Relaxed point defects in DyRuB2 (Pnma)

Each is one defect in a periodic cell, named by the atoms that it adds and removes. Nearby atoms may have rearranged, and its site needn't be the most stable one. Unless it was free, the lattice is the bulk crystal's, which may come from another functional.

One Dy vacancy (B32Dy15Ru16), relaxed in PBEsol:
63
Lattice="5.8368 -5.2753 6.2917 -5.8368 -5.2753 6.2917 -5.8368 -5.2753 -6.2917" pbc="T T T"
Dy -5.883 -6.485 -4.101
B -3.679 -4.87 -3.456
B -7.997 -7.47 -2.901
Ru -3.946 -6.614 -2.02
Ru -6.876 -6.557 -1.158
Dy -3.007 -3.956 -1.068
Dy -8.699 -9.232 -1.016
Dy -2.853 -9.232 -1.025
B -5.05 -7.482 -0.292
B -5.064 -5.7 -0.296
B -6.591 -10.111 0.199
B -6.591 -8.353 0.199
B -0.754 -10.102 0.252
B -0.754 -8.361 0.252
B -0.797 -4.862 0.281
B -0.797 -3.051 0.281
Dy -2.967 -6.581 1.007
Ru -4.757 -9.232 1.137
Ru -7.677 -9.232 1.982
Ru -1.882 -9.232 2.011
Ru -1.876 -3.956 1.981
Dy -5.875 -11.854 2.115
Dy -5.875 -6.609 2.115
Dy -0.046 -6.704 2.191
B 2.157 -8.318 2.835
B -3.701 -10.112 2.892
B -3.701 -8.351 2.892
B -3.688 -4.839 2.906
B 2.174 -4.825 2.875
B 2.174 -3.088 2.875
B -7.967 -12.754 3.37
B -7.975 -10.988 3.376
B -2.198 -11.007 3.364
B -7.975 -7.475 3.376
B -2.198 -7.457 3.364
B -2.16 -5.718 3.391
Dy 0.064 -3.956 4.128
Dy -5.787 -9.232 4.177
Ru -4.002 -11.872 4.295
Ru -4.002 -6.591 4.295
Ru 1.89 -6.575 4.272
Ru -6.901 -11.84 5.143
Ru -6.901 -6.624 5.143
Ru -1.039 -6.632 5.134
Dy -2.706 -9.232 5.169
B -5.079 -12.747 6.039
B 0.773 -7.488 5.995
B -5.079 -5.717 6.039
B 0.787 -5.706 6
B -5.087 -10.983 6.074
B -5.087 -7.48 6.074
B -0.7 -10.138 6.526
B -0.7 -8.325 6.526
Dy -2.961 -11.842 7.285
Dy -2.961 -6.621 7.285
Dy 2.869 -6.607 7.299
Ru -4.8 -9.232 7.403
Ru 1.078 -9.232 7.442
Ru -4.739 -14.507 7.454
Ru -1.829 -9.232 8.24
B 2.148 -8.349 9.198
B -2.131 -10.985 9.662
Dy 0.053 -9.232 10.458
